Relaxed surfaces of CeY2Fe9 (R-3m)

Miller indices refer to the conventional cell with roughly a = 5.2 Å, c = 24.4 Å. A slab's termination, or an adsorbate's site, needn't be the most stable one. Unless it was free, the lattice is the bulk crystal's, which may come from another functional.

A (0001) slab (4 Ce, 36 Fe and 8 Y atoms, net moment 78.6 μB), relaxed in r2SCAN:
48
Lattice="5.1514 0 0 0 8.9225 0 0 0 32.1345" pbc="T T F"
Fe 0 8.892 8.065
Y 2.576 1.542 8.301
Y 0 5.879 8.32
Fe 0 1.509 9.876
Fe 1.278 3.728 9.937
Fe 3.874 3.728 9.937
Fe 2.576 5.943 9.921
Fe 1.295 8.159 9.89
Fe 3.857 8.159 9.89
Fe 0 0.003 11.946
Ce 2.576 1.483 11.901
Fe 0 2.978 11.924
Fe 2.576 4.463 11.946
Ce 0 5.954 11.898
Fe 2.576 7.422 11.917
Fe 0 1.497 13.965
Fe 1.28 3.71 13.966
Fe 3.872 3.71 13.966
Fe 2.576 5.96 13.962
Fe 1.301 8.176 13.959
Fe 3.851 8.176 13.959
Y 2.576 1.487 15.447
Y 0 5.949 15.446
Fe 0 2.976 16.066
Fe 2.576 7.434 16.069
Y 0 0 16.687
Y 2.576 4.461 16.688
Fe 1.275 2.234 18.175
Fe 3.876 2.234 18.175
Fe 0 4.45 18.172
Fe 1.296 6.699 18.169
Fe 3.855 6.699 18.169
Fe 2.576 8.912 18.17
Ce 0 0.005 20.233
Fe 2.576 1.484 20.188
Fe 0 2.987 20.218
Ce 2.576 4.456 20.236
Fe 0 5.947 20.189
Fe 2.576 7.431 20.21
Fe 1.281 2.25 22.245
Fe 3.87 2.25 22.245
Fe 0 4.467 22.214
Fe 1.298 6.681 22.197
Fe 3.853 6.681 22.197
Fe 2.576 8.901 22.259
Y 2.576 4.531 23.815
Y 0 8.868 23.833
Fe 2.576 1.518 24.069

A (0001) slab (2 Ce, 18 Fe and 4 Y atoms, net moment 39.5 μB), relaxed in r2SCAN with the first 9 atoms held:
24
Lattice="5.1514 0 0 -2.5757 4.4612 0 0 0 31.5173" pbc="T T F"
Fe 0 1.5 13.963
Fe -1.277 3.711 13.963
Fe 1.277 3.711 13.963
Y 2.576 1.487 15.45
Fe 0 2.974 16.067
Y 0 0 16.684
Fe -1.277 2.237 18.172
Fe 1.277 2.237 18.172
Fe 0 4.449 18.172
Fe 0 0 8.063
Y 2.576 1.487 8.256
Fe 0 1.493 9.895
Fe -1.283 3.715 9.895
Fe 1.283 3.715 9.895
Ce 2.576 1.487 11.896
Fe 0 2.974 11.915
Fe 0 0 11.952
Ce 0 0 20.233
Fe 2.576 1.487 20.194
Fe 0 2.974 20.219
Fe 2.576 0.001 22.214
Fe 1.288 2.23 22.214
Fe 3.863 2.23 22.214
Y 0 0 23.777

A (10-11) slab (6 Ce, 54 Fe and 12 Y atoms, net moment 117.8 μB), relaxed in r2SCAN:
72
Lattice="8.7953 0 0 3.0172 9.8511 0 0 0 28.7528" pbc="T T F"
Ce 3.099 9.821 7.936
Y 5.307 1.043 8.255
Fe 7.672 2.935 8.316
Y 6.88 5.992 8.306
Fe 9.253 8.032 8.321
Fe 0.983 2.351 9.511
Fe 2.52 7.349 9.522
Fe 2.648 0.515 9.72
Fe 3.418 2.995 9.666
Fe 4.178 5.458 9.661
Fe 4.927 7.933 9.716
Fe 5.881 3.583 9.935
Fe 7.399 8.512 9.939
Fe 7.568 1.679 10.31
Fe 8.315 4.223 10.279
Fe 9.05 6.622 10.288
Fe 9.855 9.144 10.315
Fe 1.96 4.791 10.651
Fe 3.503 9.696 10.799
Y 4.817 1.222 11.52
Y 6.317 6.143 11.523
Fe 4.154 4.114 11.775
Fe 5.7 9.031 11.839
Ce 1.521 2.249 12.219
Ce 3.014 7.135 12.224
Fe 9.146 5.279 12.528
Fe 7.62 0.36 12.569
Y 6.989 3.253 12.781
Y 8.499 8.167 12.791
Fe 2.537 4.61 13.647
Fe 4.047 9.534 13.654
Fe 3.438 0.307 14.03
Fe 4.184 2.751 14.021
Fe 4.946 5.233 14.023
Fe 5.694 7.666 14.034
Fe 5.906 0.885 14.376
Fe 7.415 5.81 14.376
Fe 8.374 1.463 14.722
Fe 9.136 3.955 14.719
Fe 9.883 6.387 14.729
Fe 10.646 8.869 14.732
Fe 1.987 2.087 15.099
Fe 3.497 7.01 15.106
Y 6.331 3.454 15.961
Y 7.841 8.368 15.972
Fe 4.193 1.41 16.184
Fe 5.684 6.342 16.225
Ce 3.02 4.486 16.529
Ce 4.514 9.372 16.534
Fe 9.13 2.59 16.914
Fe 10.676 7.507 16.978
Y 6.995 0.548 17.233
Y 8.513 5.478 17.229
Fe 2.532 1.925 17.954
Fe 4.074 6.83 18.102
Fe 4.245 0.091 18.443
Fe 4.975 2.477 18.438
Fe 5.779 4.999 18.465
Fe 6.515 7.398 18.474
Fe 7.431 3.108 18.814
Fe 8.948 8.038 18.818
Fe 9.164 1.254 19.033
Fe 9.902 3.688 19.037
Fe 10.652 6.163 19.092
Fe 11.412 8.626 19.087
Fe 3.514 4.272 19.231
Fe 5.052 9.27 19.242
Fe 5.576 3.589 20.432
Y 7.949 5.629 20.447
Fe 7.157 8.686 20.437
Y 6.506 0.726 20.497
Ce 2.936 1.8 20.817

A (01-12) slab (3 Ce, 27 Fe and 6 Y atoms, net moment 59.5 μB), relaxed in r2SCAN:
36
Lattice="5.1514 0 0 0 8.7953 0 0 0 26.7911" pbc="T T F"
Y 2.576 4.002 7.787
Fe 1.245 1.123 7.92
Fe 3.907 1.123 7.92
Fe 0 7.733 8.016
Fe 0 5.339 8.656
Fe 0 2.903 9.151
Ce 2.576 7.313 9.222
Fe 0 0.406 9.919
Y 2.576 1.845 10.362
Fe 1.321 4.611 10.529
Fe 3.83 4.611 10.529
Fe 0 6.787 10.671
Fe 2.576 6.249 12.009
Fe 1.307 8.448 12.004
Fe 3.845 8.448 12.004
Y 0 2.474 12.195
Fe 2.576 3.861 12.702
Fe 2.576 1.381 13.396
Ce 0 5.778 13.396
Fe 2.576 7.695 14.089
Y 0 0.287 14.596
Fe 1.307 3.109 14.787
Fe 3.845 3.109 14.787
Fe 2.576 5.307 14.782
Fe 0 4.77 16.12
Fe 1.321 6.946 16.262
Fe 3.83 6.946 16.262
Y 2.576 0.916 16.429
Fe 0 2.355 16.872
Ce 2.576 4.244 17.569
Fe 0 8.653 17.64
Fe 0 6.218 18.135
Fe 0 3.823 18.775
Fe 1.245 1.638 18.871
Fe 3.907 1.638 18.871
Y 2.576 7.554 19.004

A (02-21) slab (5 Ce, 45 Fe and 10 Y atoms, net moment 100 μB), relaxed in r2SCAN with the first 19 atoms held:
60
Lattice="5.1514 0 0 -2.5757 16.6211 0 0 0 26.3161" pbc="T T F"
Fe 0 1.628 11.292
Fe -1.299 9.937 11.311
Fe 1.299 9.937 11.311
Y 2.576 3.108 11.438
Fe 2.576 7.822 11.861
Fe 2.576 11.967 12.233
Fe 2.576 16.111 12.606
Y 0 4.204 13.029
Fe 2.576 5.685 13.175
Fe -1.299 13.997 13.156
Fe 1.299 13.997 13.156
Ce 0 7.712 13.344
Fe 1.299 1.427 13.533
Fe 3.853 1.427 13.533
Fe 2.576 9.739 13.514
Y 0 11.219 13.659
Fe 0 15.933 14.083
Fe 2.576 3.457 14.455
Fe 2.576 7.601 14.827
Fe 0 12.436 7.995
Fe 0 16.494 8.261
Y 2.576 4.413 8.4
Fe -1.259 14.416 8.825
Fe 1.258 14.416 8.825
Fe 0.001 6.101 8.89
Ce 2.576 8.076 8.892
Y 2.576 11.676 9.051
Fe 1.291 1.792 9.171
Fe 3.861 1.791 9.17
Fe 0 10.148 9.248
Fe 2.576 16.342 9.607
Fe 0 3.836 9.982
Fe 0 7.969 10.552
Y 0 12.699 10.832
Fe 1.329 5.848 10.857
Fe 3.824 5.849 10.86
Fe 2.576 14.19 10.957
Ce 0 16.22 11.144
Y 2.575 12.29 15.261
Fe 1.347 5.464 15.43
Fe 3.804 5.46 15.433
Fe -0.001 13.777 15.381
Ce 2.575 15.82 15.523
Fe 2.574 1.239 15.753
Fe -1.333 9.574 15.822
Fe 1.33 9.571 15.819
Y -0.002 2.729 15.904
Fe 0.001 7.47 16.1
Fe -0.005 11.56 16.702
Fe -0.002 15.65 17.059
Fe -0.003 5.445 17.41
Fe -1.287 13.58 17.504
Fe 1.283 13.579 17.505
Y 2.569 3.763 17.683
Fe 1.285 0.902 17.847
Fe 3.863 0.9 17.846
Ce 2.575 7.373 17.768
Fe -0.002 9.315 17.785
Y 2.57 10.982 18.294
Fe 2.574 15.479 18.385
